Relaxed structures from a DFT study of Ruddlesden-Popper Sr3Ti2O7; (001) film clamped to the lattice of SrVO3

They can include metastable forms, forms that only their symmetry keeps from distorting, and reference structures, such as a clean host or a free molecule. Many lattices were held, and may come from another functional. Learned potentials proposed many of the starting structures, and made any amorphous part.

A crystal, started in the Ruddlesden–Popper n = 2 structure (Sr3Ti2O7), relaxed in PBEsol while clamped as a (001) film:
{"group": "Ccce", "origin": 2, "cell": {"a": 5.389, "b": 20.561, "c": 5.389}, "sites": [["O", "4b", 0, 0.25, 0.75], ["O", "8f", 0, 0.0566, 0.75], ["O", "16i", 0.2286, 0.154, 0.4786], ["Sr", "4a", 0, 0.25, 0.25], ["Sr", "8f", 0, 0.0643, 0.25], ["Ti", "8f", 0, 0.1527, 0.75]]}

A crystal, started in the Ruddlesden–Popper n = 2 structure (Sr3Ti2O7), relaxed in r2SCAN+rVV10 while clamped as a (001) film:
{"group": "Ccce", "origin": 2, "cell": {"a": 5.4, "b": 20.572, "c": 5.4}, "sites": [["O", "4b", 0, 0.25, 0.75], ["O", "8f", 0, 0.0565, 0.75], ["O", "16i", 0.2382, 0.154, 0.4882], ["Sr", "4a", 0, 0.25, 0.25], ["Sr", "8f", 0, 0.0645, 0.25], ["Ti", "8f", 0, 0.1527, 0.75]]}

A crystal, started in the Ruddlesden–Popper n = 2 structure (Sr3Ti2O7), relaxed in LDA while clamped as a (001) film:
{"group": "Ccce", "origin": 2, "cell": {"a": 5.34, "b": 20.375, "c": 5.34}, "sites": [["O", "4b", 0, 0.25, 0.75], ["O", "8f", 0, 0.0564, 0.75], ["O", "16i", 0.2259, 0.1541, 0.4759], ["Sr", "4a", 0, 0.25, 0.25], ["Sr", "8f", 0, 0.0642, 0.25], ["Ti", "8f", 0, 0.1527, 0.75]]}
